Relaxed surfaces of HfLu3Ga4Cs7O16 (P-4)

Miller indices refer to the conventional cell with roughly a = 8.6 Å, c = 8.6 Å. A slab's termination, or an adsorbate's site, needn't be the most stable one. Unless it was free, the lattice is the bulk crystal's, which may come from another functional.

A (111) slab (21 Cs, 12 Ga, 3 Hf, 9 Lu and 48 O atoms), relaxed in r2SCAN with the first 31 atoms held:
93
Lattice="12.1083 0 0 6.0541 10.6702 0 0 0 30.3153" pbc="T T F"
Ga 12.282 3.94 13.216
Ga 15.03 9.336 13.175
O 13.614 10.503 13.212
O 10.648 4.759 13.308
Ga 5.881 3.821 13.389
Ga 9.186 9.139 13.461
O 4.687 5.161 13.742
O 8.716 7.388 13.704
O 12.093 2.163 13.832
O 7.671 10.163 13.937
O 5.249 2.208 13.999
O 16.545 10.146 13.962
O 7.514 4.198 14.122
O 14.641 7.811 14.108
O 13.476 4.747 14.343
Lu 9.081 5.497 14.417
O 10.603 9.589 14.538
Lu 6.054 0.365 14.557
Hf 12.108 0.365 14.557
Lu 15.135 5.903 14.696
Cs 6.175 7.465 15.277
Cs 2.619 2.518 15.894
Cs 11.988 7.002 15.949
Cs 9.489 2.381 16.092
O 9.446 5.504 16.437
O 12.123 0.328 16.495
O 6.859 0.5 16.478
O 3.521 6.033 16.689
Cs 6.054 3.983 17.049
Cs 15.135 9.186 16.958
Cs 9.081 9.449 17.14
O 13.903 3.621 8.478
O 16.794 8.452 8.507
Ga 2.932 2.329 8.723
O 10.863 8.794 8.771
O 8.503 0.335 8.875
Ga 9.135 1.96 8.933
O 4.679 2.69 8.912
Ga 6.04 7.448 8.894
Ga 11.864 7.355 8.896
O 7.893 3.241 9.066
O 5.853 5.694 9.153
O 11.209 5.75 9.228
O 2.523 0.719 9.302
O 13.553 7.616 9.337
O 7.557 8.121 9.445
Lu 15.04 9.046 9.391
O 10.75 2.375 9.474
Hf 6.109 3.821 9.579
Lu 12.159 3.926 9.564
Lu 9.129 9.425 9.67
Cs 6.094 0.326 10.618
Cs 18.03 10.58 10.846
Cs 8.766 5.873 10.917
Cs 15.373 5.776 11.023
O 15.442 9.049 11.396
O 6.057 3.653 11.487
O 12.888 3.906 11.484
O 9.58 9.468 11.676
Cs 2.943 1.909 12.265
Cs 12.104 7.486 12.348
Cs 9.125 2.209 12.38
O 4.31 1.252 17.87
O 7.376 6.887 17.988
Ga 6.022 0.639 18.107
Ga 8.929 5.943 18.152
Ga 11.88 0.405 18.382
Ga 15.167 5.744 18.452
O 10.468 1.555 18.647
O 2.714 3.973 18.729
O 13.587 6.743 18.824
O 10.358 6.959 18.847
O 12.044 9.607 18.865
O 5.37 9.423 18.975
O 1.279 1.011 19.226
O 6.918 1.805 19.176
O 8.804 4.459 19.207
Lu 3.103 2.028 19.405
Cs 12.002 4.017 19.366
Lu 6.05 7.525 19.501
Hf 12.026 7.767 19.492
O 4.354 6.268 19.63
Lu 8.832 2.42 19.661
Cs 5.756 4.023 21.106
O 3.955 1.764 21.21
O 6.997 7.507 21.285
Cs 8.959 9.578 21.269
O 12.055 7.741 21.386
O 9.043 2.127 21.621
Cs 11.218 0.351 21.677
Cs 6.456 0.361 21.763
Cs 9.22 5.812 21.799
Cs 14.762 6.777 21.839

A (100) slab (28 Cs, 16 Ga, 4 Hf, 12 Lu and 64 O atoms), relaxed in r2SCAN with the first 70 atoms held:
124
Lattice="8.5619 0 0 0 17.5728 0 0 0 33.5037" pbc="T T F"
Lu 4.281 0 12.471
Cs 4.281 4.393 12.471
Lu 0 4.639 12.471
Cs 0 8.626 12.471
Lu 4.281 8.786 12.471
Cs 4.281 13.18 12.471
Lu 0 13.426 12.471
Cs 0 17.413 12.471
O 5.914 1.201 12.966
O 5.914 9.988 12.966
O 1.457 5.877 13.23
O 1.457 14.663 13.23
O 7.646 3.487 13.902
O 7.646 12.274 13.902
O 3.786 7.585 14.104
O 3.786 16.371 14.104
Ga 6.47 2.183 14.415
Ga 6.47 10.969 14.415
Ga 2.337 6.603 14.66
Ga 2.337 15.39 14.66
Cs 1.766 2.531 14.815
Cs 1.766 11.318 14.815
Cs 6.625 6.255 14.985
Cs 6.625 15.041 14.985
O 5.04 2.91 15.294
O 5.04 11.696 15.294
O 7.408 1.069 15.619
O 1.133 7.717 15.598
O 7.408 9.856 15.619
O 1.133 16.503 15.598
O 2.849 5.299 15.836
O 2.849 14.086 15.836
Hf 0 0 16.752
Cs 4.281 0.16 16.752
Lu 4.281 4.147 16.752
Hf 0 8.786 16.752
Cs 4.281 8.946 16.752
Lu 4.281 12.933 16.752
O 5.712 5.299 17.667
O 5.712 14.086 17.667
O 1.154 1.069 17.885
O 7.429 7.717 17.906
O 1.154 9.856 17.885
O 7.429 16.503 17.906
O 3.522 2.91 18.209
O 3.522 11.696 18.209
Cs 1.937 6.255 18.518
Cs 1.937 15.041 18.518
Cs 6.795 2.531 18.689
Cs 6.795 11.318 18.689
Ga 6.225 6.603 18.844
Ga 6.225 15.39 18.844
Ga 2.092 2.183 19.089
Ga 2.092 10.969 19.089
O 4.776 7.585 19.399
O 4.776 16.371 19.399
O 0.916 3.487 19.601
O 0.916 12.274 19.601
O 7.104 5.877 20.274
O 7.104 14.663 20.274
O 2.647 1.201 20.538
O 2.647 9.988 20.538
Lu 4.281 0 21.033
Cs 4.281 4.393 21.033
Lu 0 4.639 21.033
Cs 0 8.626 21.033
Lu 4.281 8.786 21.033
Cs 4.281 13.18 21.033
Lu 0 13.426 21.033
Cs 0 17.413 21.033
Cs 3.634 9.096 8.399
O 6.961 15.617 8.399
Lu 3.867 4.692 8.764
O 5.823 5.337 8.76
Cs 2.397 13.862 9.264
Cs 0.593 6.743 9.449
O 3.335 2.881 9.478
Hf 8.341 16.565 9.511
O 1.064 0.509 9.594
O 1.133 9.431 9.809
O 3.497 11.497 9.799
Cs 6.805 2.68 9.908
Ga 6.023 15.77 10.04
Cs 6.795 10.801 10.088
O 3.657 6.003 10.23
O 6.838 17.506 10.199
Ga 5.633 6.41 10.317
Ga 2.009 2.007 10.47
O 5.416 8.171 10.65
Ga 2.057 10.754 10.7
O 7.869 15.072 10.905
O 4.588 15.797 11.033
O 0.836 3.317 11.076
O 0.909 12.167 11.206
O 6.938 5.693 11.477
O 2.715 1.221 11.977
O 2.681 10.057 12.316
O 5.881 1.27 21.188
O 5.847 10.008 21.527
O 1.624 14.48 22.027
O 7.653 3.381 22.298
O 7.726 12.104 22.428
O 3.974 7.011 22.471
O 0.692 6.286 22.598
Ga 6.505 1.968 22.804
O 3.146 16.957 22.853
Ga 6.553 10.793 23.034
Ga 2.929 15.196 23.187
O 1.724 8.719 23.305
O 4.905 14.79 23.273
Cs 1.767 2.015 23.415
Ga 2.539 6.984 23.464
Cs 1.757 11.466 23.596
O 7.429 0.645 23.695
O 5.064 2.71 23.705
O 7.497 9.295 23.91
Hf 0.221 7.779 23.993
O 5.227 11.668 24.026
Cs 7.968 15.529 24.055
Cs 6.165 5.075 24.24
Lu 4.695 13.478 24.74
O 2.739 14.124 24.743
Cs 4.928 0.31 25.105
O 1.601 6.831 25.104

A (101) slab (14 Cs, 8 Ga, 2 Hf, 6 Lu and 32 O atoms), relaxed in r2SCAN with the first 27 atoms held:
62
Lattice="8.5619 0 0 0 12.2681 0 0 0 28.5236" pbc="T T F"
Lu 4.281 9.263 12.742
Cs 0 3.191 12.802
Lu 4.281 3.305 12.914
O 3.522 7.36 12.922
O 2.849 10.727 12.89
Cs 6.625 12.005 12.948
Ga 2.337 0.214 12.958
Ga 2.092 6.225 13.045
Cs 6.795 6.754 13.002
O 3.786 1.305 13.245
O 2.647 4.511 13.397
O 5.914 3.82 14.107
O 5.712 9.449 14.202
O 0.916 6.802 14.322
O 1.133 0.357 14.407
Cs 1.937 9.54 15.478
Ga 6.47 3.512 15.829
O 7.408 1.874 15.914
Hf 0 0.318 15.98
Cs 4.281 6.452 15.98
Ga 6.225 9.562 15.954
Cs 4.281 0.432 16.091
O 7.429 11.014 16.06
Lu 0 6.628 16.151
Cs 1.766 3.482 16.359
O 7.646 4.804 16.373
O 7.104 8.044 16.471
Cs 0.877 3.477 7.166
O 1.282 1.105 8.385
O 1.396 6.199 8.446
O 7.469 4.632 9.541
Cs 3.801 0.833 9.712
Lu 0.068 0.51 9.843
Hf 0.096 6.22 9.779
Cs 3.983 6.347 9.838
O 7.505 7.844 9.835
O 7.74 10.83 9.878
Ga 6.72 9.427 10.092
O 6.957 1.727 10.249
Ga 6.391 3.379 10.188
Cs 1.772 9.543 10.303
O 5.091 9.401 10.771
O 4.813 3.743 10.877
O 1.094 6.202 11.436
O 1.342 0.578 11.459
O 4.93 3.413 16.819
O 4.656 9.797 16.863
O 1.224 0.328 17.494
O 1.458 6.949 17.609
Lu 4.319 3.197 18.84
Ga 2.682 6.34 18.786
Ga 2.417 12.234 18.813
O 2.715 4.594 18.95
Lu 4.327 9.477 18.938
Cs 8.317 9.501 19.043
O 3.586 1.232 19.051
O 4.061 7.364 19.169
O 2.505 10.565 19.301
Cs 6.934 5.704 19.718
O 5.865 10.239 19.904
O 5.813 3.354 20.094
Cs 5.881 0.564 21.053
